Relaxed point defects in Lu2Mo4O15 (P21/c)

Each is one defect in a periodic cell, named by the atoms that it adds and removes. Nearby atoms may have rearranged, and its site needn't be the most stable one. Unless it was free, the lattice is the bulk crystal's, which may come from another functional.

One interstitial As atom (AsLu8Mo16O60, charge -3), loosely relaxed in r2SCAN:
85
Lattice="-4.0483 0 -10.1052 6.7438 -9.4864 -0.008 -6.7438 -9.4864 0.008" pbc="T T T"
O -4.037 -18.966 -10.085
Mo -0.2 -7.067 -10.024
Mo -6.877 -6.978 -10.018
O -1.364 -15.334 -9.455
O -2.426 -3.317 -9.29
O -2.418 -12.675 -9.222
O -6.925 -11.104 -9.133
O -0.139 -10.968 -9.082
O -1.188 -5.925 -9.134
O -6.03 -8.336 -8.912
O 0.66 -8.156 -8.905
Mo -3.684 -18.071 -8.476
O -3.66 -16.333 -8.547
Mo -3.772 -8.688 -8.545
O -3.865 -6.79 -8.517
O -8.742 -8.994 -8.165
O -2.002 -8.821 -8.249
O -4.893 -14.028 -8.06
O -4.857 -4.498 -8.026
Lu -2.609 -14.421 -7.865
As -5.603 -6.259 -7.878
Lu -2.613 -4.933 -7.8
Lu -6.755 -9.782 -7.364
Lu -0.093 -9.621 -7.323
O -4.461 -9.505 -7.169
O -0.594 -13.76 -7.067
O 2.178 -9.26 -7.118
O -0.7 -4.28 -6.943
Mo -5.723 -13.359 -6.661
Mo 1.07 -13.147 -6.514
O -5.829 -11.618 -6.517
O -3.372 -12.912 -6.303
O 0.8 -11.44 -6.349
O -3.43 -3.359 -6.34
O -2.429 -15.805 -6.116
O -8.343 -10.653 -6.069
O -1.686 -10.575 -6.084
O -2.623 -6.248 -5.999
O -7.023 -8.165 -5.859
O -0.317 -7.925 -5.935
Mo -2.595 -11.763 -5.172
Mo -2.573 -2.289 -5.164
O -5.365 -14.265 -5.069
Mo -1.457 -16.713 -4.96
O 1.368 -14.006 -4.875
Mo -1.521 -7.13 -4.932
O -3.812 -10.955 -4.2
O 2.992 -10.938 -4.174
O -1.531 -12.661 -4.089
O 4.247 -8.313 -4.074
O -1.521 -3.214 -4.096
O -2.412 -8.327 -4.026
O -0.628 -15.586 -3.844
O -0.67 -6.017 -3.831
O -4.907 -7.373 -3.61
O 1.725 -7.401 -3.578
Mo 1.721 -5.65 -3.466
Mo -5.016 -5.621 -3.41
O -3.303 -14.782 -3.195
O -3.299 -5.226 -3.086
O 0.468 -9.718 -2.997
O -6.281 -9.629 -2.956
Lu 2.673 -9.255 -2.803
Lu -4.021 -9.247 -2.763
Lu -1.352 -14.041 -2.318
Lu -1.364 -4.488 -2.285
O 0.9 -4.912 -2.09
O 0.869 -14.516 -2.001
O -2.086 -10.128 -1.959
O 4.678 -9.916 -1.885
Mo -0.381 -10.468 -1.641
Mo -0.379 -0.85 -1.594
O -0.375 -12.219 -1.523
O -0.43 -2.598 -1.535
O -4.745 -10.837 -1.256
O 2.093 -10.834 -1.268
O -2.944 -13.109 -1.051
O 2.796 -7.958 -1.012
O -1.702 -15.708 -0.877
O -3.785 -8.138 -0.916
O -1.633 -6.217 -0.943
O -2.877 -3.582 -0.903
Mo -3.919 -11.968 -0.154
Mo 2.877 -11.896 -0.074
O 0.017 -9.618 -0.038

One interstitial As atom (AsLu8Mo16O60, charge -1), loosely relaxed in r2SCAN:
85
Lattice="-4.0483 0 -10.1052 6.7438 -9.4864 -0.008 -6.7438 -9.4864 0.008" pbc="T T T"
Mo -6.952 -7.034 -10.016
Mo -0.139 -7.032 -10.007
O -2.345 -12.727 -9.26
O -0.058 -10.987 -9.202
O -2.22 -3.294 -9.234
O -1.131 -15.377 -9.063
O -6.804 -10.977 -9.142
O -1.055 -5.904 -9.044
O -6.089 -8.164 -8.95
O 0.677 -8.189 -8.916
As -5.247 -3.894 -8.866
O -3.512 -6.897 -8.806
O -3.679 -16.293 -8.627
Mo -3.615 -8.605 -8.569
Mo -3.661 -18.03 -8.542
O -1.957 -9.067 -8.289
O -8.721 -8.929 -8.286
O -4.962 -13.927 -8.041
Lu -2.704 -14.388 -7.817
Lu -2.706 -4.972 -7.803
O -4.919 -5.219 -7.531
Lu -6.731 -9.652 -7.344
Lu 0.02 -9.724 -7.313
O 2.266 -9.205 -7.155
O -4.495 -9.126 -7.145
O -0.706 -4.209 -6.873
O -0.906 -13.57 -6.741
Mo -5.775 -13.28 -6.632
Mo 0.834 -13.211 -6.645
O -5.787 -11.538 -6.567
O 0.883 -11.48 -6.302
O -3.367 -3.387 -6.296
O -3.456 -12.91 -6.244
O -2.652 -15.799 -6.082
O -8.328 -10.621 -6.111
O -1.655 -10.62 -6.103
O -2.519 -6.37 -6.086
O -0.274 -8.067 -5.893
O -7.093 -7.998 -5.946
Mo -2.567 -11.781 -5.17
Mo -2.54 -2.272 -5.186
Mo -1.561 -16.655 -4.99
O -5.404 -14.197 -5.033
O 1.355 -14.228 -5.024
Mo -1.478 -7.203 -4.945
O -3.762 -10.914 -4.217
O 3.021 -10.91 -4.203
O 4.258 -8.317 -4.054
O -1.475 -3.165 -4.093
O -1.524 -12.618 -4.024
O -2.431 -8.324 -3.998
O -0.757 -15.522 -3.891
O -0.665 -6.03 -3.872
O -5.027 -7.411 -3.644
O 1.714 -7.372 -3.567
Mo -4.97 -5.659 -3.522
Mo 1.724 -5.631 -3.465
O -3.346 -14.733 -3.18
O -3.275 -5.31 -3.234
O -6.304 -9.745 -3.006
O 0.44 -9.719 -2.995
Lu -4.071 -9.247 -2.801
Lu 2.683 -9.242 -2.798
Lu -1.306 -14.017 -2.306
Lu -1.372 -4.511 -2.318
O 0.9 -14.512 -2.136
O 0.875 -4.991 -2.076
O -2.082 -10.039 -1.878
O 4.68 -9.97 -1.879
Mo -0.396 -10.403 -1.619
Mo -0.388 -0.885 -1.611
O -0.324 -12.137 -1.539
O -0.395 -2.625 -1.521
O 3.726 -12.945 -1.226
O -4.729 -10.765 -1.203
O 2.001 -10.69 -1.178
O -2.87 -13.007 -1.08
O -3.969 -7.902 -1.019
O 2.835 -7.884 -1.015
O -1.639 -15.663 -0.858
O -1.719 -6.182 -0.89
Mo 2.867 -11.864 -0.151
Mo -3.809 -11.878 -0.129
O 0 -18.939 -0.028
O -0.051 -9.54 -0.002

One interstitial As atom (AsLu8Mo16O60, charge +1), loosely relaxed in r2SCAN:
85
Lattice="-4.0483 0 -10.1052 6.7438 -9.4864 -0.008 -6.7438 -9.4864 0.008" pbc="T T T"
Mo -6.847 -7.05 -9.956
Mo -0.149 -7.05 -9.995
O -4.048 -0.507 -9.835
O -2.373 -12.827 -9.301
O -2.35 -3.328 -9.252
O -6.862 -11.055 -9.06
O -0.137 -11.123 -9.059
O -1.089 -5.944 -9.061
O -1.172 -15.484 -9.043
O 0.57 -8.26 -8.963
O -6.032 -8.199 -8.866
O -3.668 -6.837 -8.578
Mo -3.633 -18.179 -8.539
Mo -3.661 -8.58 -8.514
O -3.794 -16.251 -8.434
O -1.982 -8.981 -8.29
O -8.69 -8.897 -8.25
O -4.941 -4.401 -8.107
O -4.938 -13.9 -8.004
Lu -2.682 -14.374 -7.755
Lu -2.728 -4.955 -7.819
Lu -6.701 -9.722 -7.281
Lu -0.039 -9.749 -7.309
O 2.168 -9.218 -7.175
O -4.467 -9.266 -7.121
O -0.707 -13.656 -6.957
O -0.726 -4.232 -6.91
Mo 0.978 -13.293 -6.695
Mo -5.801 -13.324 -6.597
O -5.783 -11.591 -6.454
O 0.986 -11.564 -6.494
O -3.396 -3.473 -6.252
O -3.359 -12.925 -6.201
O -8.355 -10.674 -6.13
O -1.634 -10.621 -6.067
O -2.565 -6.313 -6.06
O -2.515 -15.802 -6.041
O -7.012 -8.06 -5.865
O -0.312 -8.043 -5.939
O -5.406 -4.852 -5.178
Mo -2.519 -2.337 -5.179
Mo -2.557 -11.759 -5.122
Mo -1.508 -7.201 -4.966
O 1.371 -4.786 -5.048
Mo -1.481 -16.693 -4.929
O 3.063 -10.984 -4.169
O -3.78 -10.946 -4.166
O -1.424 -3.221 -4.131
O -1.459 -12.616 -4.035
O -2.469 -8.336 -4.043
O 4.309 -8.35 -4.015
O -0.673 -6.077 -3.858
O -0.682 -15.545 -3.818
O 1.752 -7.426 -3.567
O -4.992 -7.367 -3.508
Mo 1.763 -5.692 -3.457
Mo -4.973 -5.633 -3.547
O -3.305 -5.228 -3.279
O -3.304 -14.78 -3.139
O 0.493 -9.774 -3.005
O -6.273 -9.61 -2.768
Lu -4.024 -9.276 -2.751
Lu 2.725 -9.313 -2.798
Lu -1.327 -13.949 -2.326
Lu -1.331 -4.553 -2.317
O 0.92 -14.396 -2.198
O 0.903 -5.079 -2.069
O -2.024 -10.001 -1.877
O 4.687 -10.01 -1.737
O -0.324 -2.69 -1.663
Mo -0.349 -10.384 -1.6
O -0.344 -12.12 -1.485
Mo -0.382 -0.965 -1.499
O -4.62 -10.851 -1.204
O 2.045 -10.731 -1.159
O 2.897 -7.793 -1.095
O -2.913 -3.542 -1.089
O -3.828 -7.914 -0.995
O -2.849 -13.15 -0.942
O -1.637 -6.139 -0.79
O -1.364 -15.717 -0.7
As 0.437 -16.142 -0.158
Mo -3.825 -11.969 -0.073
Mo 2.873 -11.934 -0.121
O 0.008 -9.431 -0.028

One interstitial As atom (AsLu8Mo16O60, charge +3), loosely relaxed in r2SCAN:
85
Lattice="-4.0483 0 -10.1052 6.7438 -9.4864 -0.008 -6.7438 -9.4864 0.008" pbc="T T T"
Mo -0.127 -7.033 -10.056
Mo -6.963 -7.077 -10.008
O -2.581 -3.291 -9.254
O -2.326 -12.684 -9.217
O -1.195 -15.428 -9.105
O 0.132 -11.181 -9.117
O -6.925 -11.096 -9.097
O -1.094 -5.887 -9.13
As -4.309 -2.472 -9.111
O 0.683 -8.219 -8.972
O -6.128 -8.204 -8.899
Mo -3.746 -18.028 -8.558
O -3.757 -16.309 -8.451
Mo -3.69 -8.541 -8.524
O -3.756 -6.787 -8.547
O -4.907 -4.023 -8.38
O -8.824 -8.99 -8.329
O -1.992 -8.914 -8.304
O -4.942 -13.883 -8.082
Lu -2.726 -14.402 -7.861
Lu -2.572 -5.081 -7.76
Lu -6.759 -9.676 -7.312
Lu -0.07 -9.653 -7.35
O 2.197 -9.322 -7.224
O -4.502 -9.216 -7.144
O -0.608 -13.709 -7.016
O -0.708 -4.189 -6.923
Mo -5.759 -13.282 -6.663
Mo 1.004 -13.266 -6.636
O -5.766 -11.549 -6.559
O 0.907 -11.589 -6.35
O -3.349 -12.939 -6.26
O -3.416 -3.484 -6.302
O -2.524 -15.704 -6.074
O -1.618 -10.652 -6.142
O -1.623 -1.216 -6.124
O -2.556 -6.386 -6.042
O -0.261 -8.05 -5.884
O -7.098 -8.044 -5.91
Mo -2.535 -11.786 -5.167
O -5.394 -4.821 -5.172
Mo -2.562 -2.323 -5.165
O -5.385 -14.227 -5.095
Mo -1.525 -16.626 -4.969
Mo -1.48 -7.223 -4.923
O 2.992 -10.902 -4.28
O -3.74 -10.966 -4.192
O -1.434 -12.646 -4.09
O 4.218 -8.238 -4.054
O -2.428 -8.354 -3.988
O -0.647 -15.499 -3.879
O -0.703 -6.026 -3.859
O -1.517 -3.086 -3.948
O -5.084 -7.465 -3.527
O 1.666 -7.286 -3.479
Mo -5.051 -5.726 -3.506
Mo 1.722 -5.547 -3.464
O -3.363 -5.346 -3.286
O -3.345 -14.663 -3.171
O -6.3 -9.956 -3.051
O 0.429 -9.761 -2.96
Lu 2.615 -9.207 -2.854
Lu -4.013 -9.292 -2.801
Lu -1.3 -13.993 -2.314
Lu -1.429 -4.605 -2.306
O 0.932 -14.515 -2.116
O 0.83 -4.788 -2.147
O 4.672 -10.024 -1.999
O -2.102 -10.074 -1.832
Mo -0.412 -10.4 -1.569
Mo -0.432 -0.849 -1.635
O -0.33 -12.136 -1.465
O -4.706 -10.847 -1.189
O 3.727 -13.058 -1.122
O 2.128 -10.689 -1.139
O 2.894 -7.904 -1.068
O -2.912 -13.074 -0.995
O -3.94 -7.973 -1.014
O -1.62 -15.662 -0.879
O -1.713 -6.2 -0.845
O -0.49 -2.606 -0.83
O 0.004 -18.732 -0.269
Mo -3.877 -11.957 -0.112
Mo 2.912 -11.898 -0.114
O -0.028 -9.453 -0.005

One interstitial As atom (AsLu8Mo16O60, atomic moments summing to 0.6 μB), loosely relaxed in r2SCAN:
85
Lattice="-4.0483 0 -10.1052 6.7438 -9.4864 -0.008 -6.7438 -9.4864 0.008" pbc="T T T"
Mo -6.947 -7.025 -10.013
Mo -0.12 -7.048 -10.027
O -2.395 -12.727 -9.267
O -0.107 -11.022 -9.174
O -2.332 -3.351 -9.243
O -1.122 -15.361 -9.059
O -6.886 -11.03 -9.103
O -1.01 -5.91 -9.044
O -6.091 -8.159 -8.948
O 0.679 -8.222 -8.941
As -5.254 -3.788 -8.922
O -3.515 -6.879 -8.766
O -3.699 -16.31 -8.631
Mo -3.613 -8.597 -8.573
Mo -3.664 -18.049 -8.549
O -1.954 -9.053 -8.294
O -8.726 -8.93 -8.28
O -4.969 -13.932 -8.041
Lu -2.75 -14.421 -7.858
Lu -2.596 -5.025 -7.759
O -4.855 -5.052 -7.631
Lu -6.726 -9.654 -7.346
Lu 0.005 -9.7 -7.319
O 2.258 -9.239 -7.171
O -4.489 -9.139 -7.157
O -0.83 -13.611 -6.817
O -0.692 -4.2 -6.845
Mo -5.755 -13.272 -6.622
Mo 0.834 -13.199 -6.571
O -5.76 -11.534 -6.566
O -3.364 -3.346 -6.357
O -3.418 -12.923 -6.262
O 0.899 -11.479 -6.279
O -2.615 -15.769 -6.095
O -8.301 -10.605 -6.086
O -1.652 -10.629 -6.11
O -2.534 -6.383 -6.041
O -0.274 -8.07 -5.88
O -7.08 -7.99 -5.949
Mo -2.578 -11.773 -5.17
Mo -2.545 -2.258 -5.203
Mo -1.54 -16.636 -4.995
O -5.387 -14.173 -5.019
O -5.337 -4.734 -5.032
Mo -1.474 -7.219 -4.914
O -3.775 -10.922 -4.211
O 3.009 -10.891 -4.238
O -1.515 -12.63 -4.058
O 4.264 -8.282 -4.056
O -1.519 -3.176 -4.096
O -2.428 -8.334 -3.967
O -0.713 -15.493 -3.912
O -0.664 -6.029 -3.86
O -5.034 -7.42 -3.621
O 1.711 -7.355 -3.569
Mo -4.977 -5.675 -3.502
Mo 1.734 -5.617 -3.454
O -3.334 -14.728 -3.171
O -3.292 -5.328 -3.202
O -6.304 -9.757 -3.008
O 0.422 -9.708 -3.006
Lu -4.074 -9.268 -2.779
Lu 2.674 -9.228 -2.823
Lu -1.313 -14.013 -2.302
Lu -1.37 -4.511 -2.324
O 0.903 -14.522 -2.121
O 0.877 -4.975 -2.072
O -2.09 -10.039 -1.868
O 4.662 -9.961 -1.891
O -0.334 -12.133 -1.557
Mo -0.403 -10.396 -1.626
Mo -0.409 -0.884 -1.622
O -0.42 -2.625 -1.521
O 3.727 -12.978 -1.153
O -4.724 -10.807 -1.203
O 1.993 -10.695 -1.212
O -2.885 -13.043 -1.031
O -3.959 -7.895 -1.016
O 2.834 -7.879 -1.027
O -1.616 -15.689 -0.879
O -1.705 -6.152 -0.859
Mo 2.817 -11.863 -0.155
Mo -3.868 -11.933 -0.105
O -6.734 -9.472 -0.032
O -0.045 -9.524 -0.011

One interstitial As atom (AsLu8Mo16O60, charge +2, atomic moments summing to 0.9 μB), loosely relaxed in r2SCAN:
85
Lattice="-4.0483 0 -10.1052 6.7438 -9.4864 -0.008 -6.7438 -9.4864 0.008" pbc="T T T"
O -4.086 -9.431 -10.104
Mo -0.156 -7.008 -10.061
Mo -6.945 -7.068 -10.014
O -2.385 -12.723 -9.228
O -2.554 -3.256 -9.221
O -1.155 -15.407 -9.11
O 0.017 -11.167 -9.087
O -6.88 -11.095 -9.116
O -1.115 -5.836 -9.15
As -4.317 -2.474 -9.141
O 0.615 -8.173 -8.956
O -6.109 -8.186 -8.897
Mo -3.68 -18.083 -8.616
O -3.713 -16.34 -8.624
Mo -3.698 -8.534 -8.514
O -3.748 -6.778 -8.532
O -8.749 -8.999 -8.317
O -2.009 -8.917 -8.28
O -4.884 -4.066 -8.339
O -4.958 -13.924 -8.078
Lu -2.749 -14.461 -7.886
Lu -2.586 -5.056 -7.754
Lu -0.05 -9.638 -7.355
Lu -6.762 -9.679 -7.324
O 2.203 -9.315 -7.272
O -4.512 -9.212 -7.134
O -0.628 -13.711 -7.02
O -0.705 -4.195 -6.903
Mo -5.754 -13.291 -6.659
Mo 0.99 -13.274 -6.656
O -5.76 -11.556 -6.573
O 0.918 -11.595 -6.372
O -3.353 -12.957 -6.277
O -3.388 -3.487 -6.255
O -1.602 -10.67 -6.156
O -2.539 -15.748 -6.095
O -1.613 -1.214 -6.115
O -2.544 -6.363 -6.028
O -7.091 -8.059 -5.899
O -0.261 -8.035 -5.864
Mo -2.525 -11.802 -5.189
O -5.39 -4.83 -5.19
O -5.383 -14.218 -5.081
Mo -2.553 -2.308 -5.143
Mo -1.527 -16.642 -4.97
Mo -1.465 -7.188 -4.901
O 2.974 -10.889 -4.292
O -3.709 -10.956 -4.21
O -1.433 -12.666 -4.107
O -2.412 -8.318 -3.967
O 4.217 -8.244 -4.041
O -0.654 -15.505 -3.893
O -1.496 -3.028 -3.902
O -0.695 -5.981 -3.835
O -5.015 -7.413 -3.547
O 1.661 -7.291 -3.483
Mo -5.015 -5.68 -3.515
Mo 1.721 -5.554 -3.456
O -3.34 -5.266 -3.278
O -3.34 -14.678 -3.187
O -6.229 -9.808 -3.033
O 0.422 -9.757 -2.979
Lu -4.018 -9.286 -2.799
Lu 2.615 -9.218 -2.829
Lu -1.3 -14.006 -2.318
Lu -1.397 -4.53 -2.244
O 0.931 -14.49 -2.131
O 0.863 -4.794 -2.119
O 4.553 -10.095 -1.983
O -2.078 -10.047 -1.831
Mo -0.501 -0.883 -1.749
Mo -0.394 -10.395 -1.57
O -0.355 -12.135 -1.482
O -4.638 -10.889 -1.229
O 3.677 -13.047 -1.109
O 2.021 -10.695 -1.128
O 2.85 -7.885 -1.06
O -2.899 -13.116 -0.98
O -3.938 -7.964 -1.007
O -1.626 -15.677 -0.898
O -1.7 -6.194 -0.86
O -0.527 -2.694 -0.772
Mo -3.851 -11.97 -0.112
Mo 2.843 -11.894 -0.105
O -6.753 -9.472 -0.118
